Relaxed structures from a DFT study of the aqueous cleavage of the Ge-Ge bond of GeH2F-GeH3 (a cluster model of germanium) by OH⁻; 3 further explicit waters

They can include metastable forms and fragments. Learned potentials proposed many of the starting structures.

The reactants' complex (1 F, 2 Ge, 12 H and 4 O atoms, charge -1, singlet), relaxed in B3LYP-D4 in a continuum of water:
19
pbc="F F F"
F 0.2 -0.255 -2.399
Ge -1.069 -1.531 -2.039
Ge -1.469 -1.419 0.361
O 2.291 -0.138 -0.379
O 1.152 1.718 1.103
O -0.338 2.252 -1.002
O 0.371 0.522 3.28
H -0.386 -2.804 -2.568
H -2.224 -1.084 -2.95
H -2.564 -2.449 0.695
H -0.177 -1.768 1.116
H -1.946 -0.008 0.735
H 1.881 0.583 0.202
H 1.665 -0.231 -1.116
H 1.776 2.433 1.291
H -0.197 1.467 -1.557
H 0.232 2.078 -0.184
H 0.119 -0.364 2.98
H 0.682 0.998 2.433

The products' complex (1 F, 2 Ge, 12 H and 4 O atoms, charge -1, singlet), relaxed in B3LYP-D4 in a continuum of water:
19
pbc="F F F"
F -2.031 -2.811 -1.569
Ge -0.683 -2.061 -0.318
Ge 2.079 1.763 -1.105
O -1.822 1.62 0.419
O -0.292 0.659 2.575
O 0.556 -1.22 0.901
O -0.964 -0.464 -1.19
H 0.357 -3 -0.952
H -1.623 -2.42 0.842
H 3.328 2.626 -1.366
H 1.552 2.042 0.311
H 2.457 0.276 -1.229
H -1.355 1.385 1.25
H -0.798 0.206 3.265
H -1.547 0.9 -0.196
H 0.995 2.107 -2.141
H 1.349 -0.904 0.441
H 0.037 -0.072 1.971
H -1.595 -0.632 -1.908

An intermediate (1 F, 2 Ge, 12 H and 4 O atoms, charge -1, singlet), relaxed in B3LYP-D4 in a continuum of water:
19
pbc="F F F"
F -0.533 -2.403 0.848
Ge -0.645 -1.128 -0.914
Ge 1.686 -0.665 -0.396
O -0.866 1.945 1.688
O -0.274 2.384 -1.048
O -0.64 -0.66 2.753
O -0.865 0.132 -2.391
H -1.8 -0.472 -0.146
H -0.971 -2.418 -1.688
H 2.496 -1.978 -0.305
H 2.344 0.216 -1.484
H 1.836 0.068 0.953
H -0.754 1.008 1.96
H -0.641 1.989 0.733
H 0.687 2.494 -1.115
H -0.583 -1.363 2.042
H 0.212 -0.701 3.213
H -0.214 -0.031 -3.09
H -0.475 1.584 -1.612

An intermediate (1 F, 2 Ge, 12 H and 4 O atoms, charge -1, singlet), relaxed in B3LYP-D4 in a continuum of water:
19
pbc="F F F"
F -1.715 0.123 -2.045
Ge -0.622 -1.298 -2.291
Ge 0.408 -1.611 1.882
O 0.826 -0.905 -1.325
O 1.522 1.736 -1.041
O -2.267 1.368 0.445
O 0.277 2.045 1.403
H -1.403 -2.477 -1.718
H -0.25 -1.231 -3.767
H 1.178 -2.651 2.821
H -1.031 -1.887 2.519
H 0.718 -0.348 2.827
H 0.716 -1.179 -0.357
H 1.32 0.783 -1.204
H 2.49 1.788 -1.012
H -1.381 1.619 0.795
H -2.076 0.924 -0.401
H 0.506 1.243 1.909
H 0.784 1.958 0.559
